Relaxed surfaces of ScNbSi (Pnma)

Miller indices refer to the conventional cell with roughly a = 7.0 Å, b = 3.6 Å, c = 8.3 Å. A slab's termination, or an adsorbate's site, needn't be the most stable one. Unless it was free, the lattice is the bulk crystal's, which may come from another functional.

A (112) slab (16 Nb, 16 Sc and 16 Si atoms, net moment 14.9 μB), relaxed in r2SCAN:
48
Lattice="7.9448 0 0 3.4259 10.7003 0 0 0 24.0801" pbc="T T F"
Si 7.957 9.486 7.431
Nb 6.149 0.721 7.616
Si 3.286 6.906 7.66
Sc 5.351 8.757 7.928
Nb 3.015 4.349 8.222
Sc 8.102 3.268 8.252
Nb 5.432 5.6 8.258
Sc 8.44 6.746 8.304
Sc 3.267 1.177 8.597
Si 5.364 3.025 8.6
Si 0.546 0.529 8.765
Nb 10.284 9.137 8.808
Si 6.279 7.377 10.064
Nb 7.87 9.503 10.063
Si 9.4 4.915 10.2
Sc 3.591 6.766 10.457
Sc 6.38 1.251 10.605
Nb 3.806 3.655 10.703
Nb 1.334 2.336 10.753
Sc 6.702 4.709 10.9
Sc 4.981 9.888 11.061
Si 3.682 1.088 11.328
Nb 8.615 7.191 11.41
Si 10.222 9.273 11.423
Si 4.575 5.418 12.657
Nb 6.182 7.5 12.67
Si 7.689 2.902 12.752
Sc 1.871 4.803 13.019
Sc 8.095 9.982 13.18
Nb 2.092 1.654 13.327
Nb 7.565 0.336 13.377
Sc 4.991 2.74 13.475
Sc 3.26 7.925 13.623
Si 5.397 9.775 13.88
Nb 6.926 5.188 14.017
Si 8.518 7.314 14.016
Si 2.88 3.461 15.315
Nb 4.512 5.554 15.273
Si 6.006 0.965 15.48
Sc 8.103 2.814 15.483
Sc 3.268 0.722 15.829
Sc 6.357 7.945 15.776
Nb 9.365 9.09 15.822
Nb 3.836 10.342 15.858
Sc 9.446 5.933 16.152
Si 3.566 7.785 16.42
Nb 5.221 3.27 16.465
Si 6.84 5.205 16.649

A (211) slab (20 Nb, 20 Sc and 20 Si atoms, net moment 4 μB), relaxed in r2SCAN with the first 21 atoms held:
60
Lattice="9.2415 0 0 -2.9452 9.7608 0 0 0 26.4402" pbc="T T F"
Nb 1.589 5.857 11.128
Sc 1.463 2.76 11.238
Sc 4.834 1.928 11.283
Nb 1.762 8.592 11.393
Si 2.448 0.163 11.539
Si 7.069 0.172 11.53
Sc 4.611 7.185 11.675
Nb 6.21 4.61 12.327
Nb 7.855 2.423 12.632
Sc -2.732 9.608 13.284
Si 2.376 6.869 13.42
Si 6.996 6.86 13.429
Nb 0.117 8.201 13.566
Sc 3.361 4.272 13.721
Sc -0.01 5.104 13.676
Nb 3.235 1.176 13.831
Si 0.976 2.507 13.977
Si 5.596 2.516 13.969
Sc 3.138 9.53 14.114
Nb 4.737 6.954 14.765
Nb 6.383 4.767 15.071
Nb -2.752 9.595 7.573
Nb -1.476 7.717 7.934
Si 5.346 2.193 8.525
Si 0.864 2.175 8.564
Sc 0.264 4.872 8.579
Nb 3.102 3.589 8.773
Sc 3.023 0.47 8.904
Si 5.458 7.514 8.947
Nb 3.184 6.174 8.986
Si 0.977 7.607 9.019
Sc 3.338 9.357 8.977
Sc 6.035 4.79 9.341
Nb 7.715 2.256 9.752
Nb 0.097 -0.001 10.148
Sc -1.245 7.237 10.838
Si -0.785 4.47 10.995
Si 3.839 4.537 11.029
Sc 7.974 2.194 15.713
Si 0.956 9.243 15.862
Si 5.483 9.18 15.874
Nb 1.599 0.772 16.008
Sc 1.853 6.614 16.11
Sc -1.488 7.458 16.084
Nb 1.749 3.547 16.276
Si -0.487 4.858 16.358
Si 4.118 4.887 16.402
Sc 4.603 2.133 16.613
Nb 3.307 9.276 17.315
Nb 4.87 7.083 17.645
Sc 6.568 4.649 18.033
Si 6.931 1.835 18.31
Sc 9.195 0.091 18.415
Si 2.259 1.869 18.358
Nb 0.031 3.207 18.432
Sc 0.286 8.979 18.477
Nb 0.232 5.804 18.615
Sc 3.005 4.564 18.817
Si -1.961 7.258 18.838
Si 2.444 7.252 18.771

A (212) slab (20 Nb, 20 Sc and 20 Si atoms, net moment 5.8 μB), relaxed in r2SCAN:
60
Lattice="10.1954 0 0 -4.8562 9.8856 0 0 0 25.8139" pbc="T T F"
Si 6.176 5.39 7.602
Sc 3.46 5.663 7.686
Nb 5.416 2.958 8.348
Sc -1.768 6.872 8.349
Si 1.06 6.876 8.439
Nb 5.46 7.831 8.412
Si -2.715 9.531 8.583
Nb 7.783 3.737 8.832
Nb 3.034 8.616 8.76
Sc 0.051 9.562 9.086
Si 7.269 1.262 9.385
Sc -0.153 0.89 9.687
Sc 0.733 4.353 9.693
Si 3.521 4.003 9.785
Nb 2.75 1.572 10.328
Sc 5.777 5.504 10.423
Nb 2.871 6.513 10.481
Si -1.682 5.53 10.708
Si 4.765 8.258 10.83
Nb 5.369 2.375 10.931
Nb 0.236 7.316 10.964
Sc -2.659 8.358 11.15
Si 4.525 0.006 11.754
Si 0.842 2.612 11.825
Sc 8.274 2.956 11.831
Sc 2.452 9.548 11.798
Sc 3.137 4.188 12.503
Nb 0.201 5.165 12.627
Nb 0.045 0.235 12.659
Si 5.922 4.224 12.873
Si 2.087 6.973 12.94
Nb 2.624 1.077 13.154
Nb -2.388 6.032 13.187
Sc 4.872 7.009 13.311
Sc 5.556 1.649 14.016
Sc -0.265 8.241 13.983
Si -3.029 8.585 13.989
Si 8.34 1.306 14.06
Sc 0.472 2.839 14.664
Nb 7.773 3.881 14.85
Nb 2.64 8.822 14.883
Si 3.244 2.939 14.984
Si -0.505 5.667 15.106
Nb 5.138 4.684 15.333
Sc 2.232 5.693 15.391
Nb 5.258 9.625 15.486
Si 4.487 7.194 16.029
Sc 2.823 0.422 16.126
Sc -2.919 6.845 16.121
Si 5.596 0.049 16.429
Sc 7.958 1.635 16.728
Nb 0.226 7.461 16.982
Nb 4.975 2.581 17.054
Si 0.529 1.666 17.231
Nb 2.548 3.366 17.402
Si 6.949 4.321 17.375
Sc -0.419 4.325 17.464
Nb 2.592 8.239 17.466
Sc 4.548 5.534 18.128
Si 1.833 5.807 18.211

A (103) slab (16 Nb, 16 Sc and 16 Si atoms, net moment 3.8 μB), relaxed in r2SCAN:
48
Lattice="3.689 0 0 0 22.7464 0 0 0 24.5374" pbc="T T F"
Nb 2.767 15.597 7.634
Si 2.767 22.305 7.577
Si 2.767 18.301 8.06
Nb 0.922 5.799 8.24
Sc 0.922 20.29 8.271
Nb 2.767 3.927 8.425
Sc 2.767 12.16 8.45
Sc 0.922 1.388 8.493
Sc 2.767 8.278 8.462
Si 0.922 14.166 8.824
Nb 0.922 16.875 9.127
Si 0.922 10.153 9.217
Si 2.767 5.964 10.108
Nb 2.767 22.133 10.133
Si 2.767 2.108 10.506
Nb 0.922 12.351 10.84
Sc 2.767 14.866 10.849
Sc 2.767 18.728 10.886
Sc 0.922 4.073 11.049
Sc 0.922 7.817 11.139
Nb 2.767 10.29 11.089
Si 0.922 20.73 11.332
Nb 0.922 0.732 11.734
Si 0.922 16.73 11.836
Si 2.767 12.546 12.701
Nb 2.767 5.798 12.803
Si 2.767 8.547 13.206
Nb 0.922 18.986 13.448
Sc 2.767 21.459 13.399
Sc 2.767 2.457 13.488
Sc 0.922 10.548 13.652
Sc 0.922 14.41 13.688
Nb 2.767 16.925 13.697
Si 0.922 4.422 14.032
Si 0.922 0.566 14.429
Nb 0.922 7.144 14.404
Si 2.767 19.124 15.321
Nb 2.767 12.401 15.41
Si 2.767 15.11 15.713
Sc 2.767 5.142 16.045
Nb 0.922 2.603 16.112
Sc 0.922 17.117 16.088
Sc 0.922 20.998 16.076
Nb 2.767 0.731 16.298
Sc 2.767 8.987 16.267
Si 0.922 10.975 16.478
Nb 0.922 13.679 16.903
Si 0.922 6.971 16.961

A (311) slab (24 Nb, 24 Sc and 24 Si atoms, net moment 6.9 μB), relaxed in r2SCAN:
72
Lattice="9.2415 0 0 -4.4178 12.3481 0 0 0 26.2555" pbc="T T F"
Sc 7.935 0.614 7.718
Si 1.135 11.349 8.037
Nb 0.026 3.582 8.103
Sc 0.319 8.714 8.08
Si -3.523 11.402 8.074
Nb 3.337 10.061 8.217
Si 5.336 6.09 8.545
Nb 3.127 7.504 8.53
Si 0.877 6.111 8.595
Nb 1.453 1.627 8.74
Sc 6.03 8.775 8.917
Sc 2.992 4.472 9.262
Sc 6.332 3.623 9.421
Nb -1.515 6.398 9.723
Sc -1.233 11.516 9.746
Si 3.864 1.949 9.911
Si 8.499 1.929 10.037
Nb 6.157 0.593 10.055
Nb 1.595 10.166 10.401
Si -0.771 8.816 10.517
Nb 0.125 4.33 10.581
Si 3.826 8.866 10.587
Sc 4.635 11.626 10.676
Sc 1.502 7.189 11.14
Sc 4.845 6.385 11.325
Sc 1.681 1.949 11.81
Si 7.09 4.737 11.835
Nb -3.035 9.236 11.833
Si 2.488 4.709 11.949
Nb 4.721 3.359 11.978
Nb 4.548 0.627 12.242
Si -2.229 11.654 12.408
Si 2.405 11.674 12.397
Nb -1.407 7.14 12.531
Sc 7.554 2.052 12.619
Sc 0.01 9.963 12.988
Sc 3.341 9.174 13.268
Sc 0.215 4.737 13.636
Nb 4.758 11.997 13.725
Si 5.58 7.483 13.848
Si 0.946 7.463 13.859
Nb 3.221 6.162 14.014
Si 5.28 2.08 14.307
Nb 3.048 3.43 14.277
Si 0.679 2.052 14.42
Sc 6.088 4.84 14.445
Nb -2.856 9.901 14.423
Sc 2.924 0.404 14.931
Sc 1.849 11.948 15.115
Sc -1.284 7.511 15.58
Nb 7.644 2.459 15.674
Si -0.475 10.271 15.668
Si 4.123 10.322 15.738
Nb 1.756 8.971 15.854
Si -0.73 4.86 16.218
Nb 1.612 6.196 16.2
Si 3.905 4.84 16.344
Nb 0.043 0.391 16.533
Sc 4.585 7.621 16.51
Sc 1.437 3.166 16.834
Sc 4.777 2.317 16.994
Sc -2.679 10.363 17.339
Nb 6.316 5.162 17.515
Si 2.433 0.7 17.711
Si 6.892 0.678 17.661
Nb 0.224 11.633 17.726
Nb 0.014 9.076 18.038
Nb 7.743 3.207 18.153
Si -2.367 7.735 18.181
Si 2.217 7.789 18.219
Sc 3.033 10.423 18.175
Sc -0.166 6.175 18.537

A (010) slab (12 Nb, 12 Sc and 12 Si atoms, net moment 0.6 μB), relaxed in r2SCAN:
36
Lattice="7.0364 0 0 0 8.4733 0 0 0 24.1226" pbc="T T F"
Nb 2.84 4.887 7.528
Nb 6.358 7.823 7.528
Sc 3.129 1.427 7.603
Sc 6.647 2.809 7.603
Si 5.347 5.393 7.564
Si 1.829 7.317 7.564
Si 5.285 1.092 9.213
Si 1.767 3.145 9.213
Nb 0.908 0.52 9.353
Nb 4.426 3.717 9.353
Sc 0.328 5.666 9.368
Sc 3.846 7.044 9.368
Sc 3.202 1.441 11.121
Sc 6.72 2.796 11.121
Nb 2.629 4.759 11.137
Nb 6.148 7.951 11.137
Si 5.27 5.392 11.189
Si 1.752 7.317 11.189
Si 5.284 1.156 12.933
Si 1.766 3.081 12.933
Nb 0.889 0.522 12.985
Nb 4.407 3.714 12.985
Sc 0.316 5.678 13.001
Sc 3.834 7.032 13.001
Sc 3.19 1.429 14.754
Sc 6.708 2.808 14.754
Nb 2.61 4.756 14.769
Nb 6.128 7.954 14.769
Si 5.269 5.329 14.909
Si 1.751 7.381 14.909
Sc 0.389 5.664 16.52
Sc 3.907 7.046 16.52
Nb 0.678 0.65 16.595
Si 5.207 1.157 16.559
Si 1.689 3.08 16.559
Nb 4.197 3.587 16.595

A (104) slab (24 Nb, 24 Sc and 24 Si atoms, net moment 6.5 μB), relaxed in r2SCAN with the first 29 atoms held:
72
Lattice="3.689 0 0 0 29.3935 0 0 0 27.2415" pbc="T T F"
Sc 2.767 14.809 11.507
Si 2.767 5.933 11.552
Si 0.922 20.641 11.556
Nb 0.922 12.327 11.743
Nb 0.922 23.369 11.678
Nb 2.767 10.329 12.177
Nb 2.767 28.68 12.241
Si 2.767 2.014 12.363
Sc 0.922 7.847 12.412
Si 0.922 16.723 12.367
Sc 0.922 4.085 12.703
Sc 2.767 25.308 13.244
Sc 2.767 21.546 13.535
Si 2.767 12.671 13.58
Si 0.922 27.379 13.584
Nb 0.922 0.713 13.706
Nb 0.922 19.065 13.771
Nb 2.767 17.066 14.205
Nb 2.767 6.024 14.27
Si 2.767 8.752 14.392
Sc 0.922 14.585 14.441
Si 0.922 23.461 14.395
Sc 0.922 10.823 14.731
Sc 2.767 2.652 15.273
Si 0.922 4.723 15.612
Si 2.767 19.408 15.609
Sc 2.767 28.284 15.564
Nb 0.922 7.451 15.735
Nb 0.922 25.803 15.799
Si 2.767 21.917 7.634
Sc 2.767 1.251 7.67
Nb 0.922 28.138 7.717
Nb 2.767 26.293 8.094
Nb 2.767 15.258 8.248
Sc 0.922 23.792 8.415
Si 0.922 3.047 8.463
Si 2.767 17.983 8.458
Sc 0.922 19.969 8.49
Sc 2.767 11.91 9.37
Si 0.922 13.931 9.548
Nb 0.922 16.647 9.636
Si 2.767 28.487 9.553
Nb 0.922 5.564 9.666
Sc 2.767 8.073 9.733
Nb 2.767 3.575 10.143
Nb 2.767 21.911 10.202
Si 0.922 9.998 10.327
Sc 0.922 1.017 10.436
Si 2.767 24.674 10.359
Sc 0.922 26.704 10.685
Sc 2.767 18.609 11.255
Nb 2.767 23.791 16.238
Nb 2.767 12.752 16.335
Si 0.922 0.86 16.397
Si 2.767 15.458 16.425
Sc 0.922 21.33 16.449
Sc 0.922 17.523 16.694
Sc 2.767 9.406 17.439
Si 0.922 11.409 17.471
Sc 2.767 5.584 17.551
Si 2.767 26.155 17.645
Nb 0.922 14.164 17.797
Nb 0.922 3.057 17.854
Nb 2.767 1.209 18.245
Si 0.922 7.47 18.311
Nb 2.767 19.499 18.315
Sc 0.922 28.094 18.253
Si 2.767 22.201 18.435
Sc 0.922 24.231 18.598
Sc 2.767 16.255 19.166
Si 0.922 18.169 19.507
Nb 0.922 20.87 19.74

A (203) slab (20 Nb, 20 Sc and 20 Si atoms, net moment 7.2 μB), relaxed in r2SCAN with the first 24 atoms held:
60
Lattice="3.689 0 0 0 27.0701 0 0 0 26.9752" pbc="T T F"
Si 0.922 8.695 11.449
Sc 2.767 19.584 11.421
Si 2.767 12.888 11.827
Sc 0.922 1.999 11.855
Si 2.767 16.825 12.543
Nb 2.767 4.388 12.566
Nb 0.922 11.178 12.585
Sc 2.767 23.181 12.561
Nb 0.922 6.403 12.912
Sc 0.922 14.681 12.918
Si 0.922 21.037 12.936
Nb 2.767 26.683 12.894
Sc 2.767 8.793 13.624
Si 0.922 24.974 13.652
Si 2.767 2.096 14.029
Sc 0.922 18.278 14.057
Si 2.767 6.033 14.745
Nb 0.922 0.387 14.787
Sc 2.767 12.389 14.763
Nb 2.767 20.667 14.769
Sc 0.922 3.889 15.12
Si 0.922 10.245 15.138
Nb 2.767 15.892 15.097
Nb 0.922 22.682 15.115
Sc 0.922 23.739 7.66
Nb 2.767 26.082 8.216
Sc 2.767 17.673 8.348
Nb 0.922 0.884 8.502
Nb 2.767 21.306 8.457
Si 0.922 15.621 8.619
Si 0.922 19.551 9.221
Sc 2.767 3.184 9.415
Si 2.767 23.735 9.679
Sc 0.922 12.863 9.774
Si 2.767 0.511 10.355
Nb 2.767 15.174 10.362
Nb 0.922 22.001 10.354
Sc 2.767 6.88 10.53
Si 0.922 4.752 10.718
Nb 2.767 10.429 10.682
Nb 0.922 17.266 10.748
Sc 0.922 25.49 10.739
Si 0.922 14.19 15.863
Sc 2.767 25.093 15.882
Si 2.767 18.367 16.248
Sc 0.922 7.484 16.261
Nb 2.767 9.837 16.934
Si 2.767 22.268 16.883
Nb 0.922 16.641 17.001
Sc 2.767 1.649 17.143
Sc 0.922 20.226 17.167
Si 0.922 26.673 17.206
Nb 2.767 5.112 17.322
Nb 0.922 11.91 17.329
Sc 2.767 14.212 17.915
Si 0.922 3.45 17.953
Si 2.767 7.577 18.418
Nb 0.922 5.873 19.141
Si 2.767 11.467 19.075
Sc 0.922 9.422 19.327
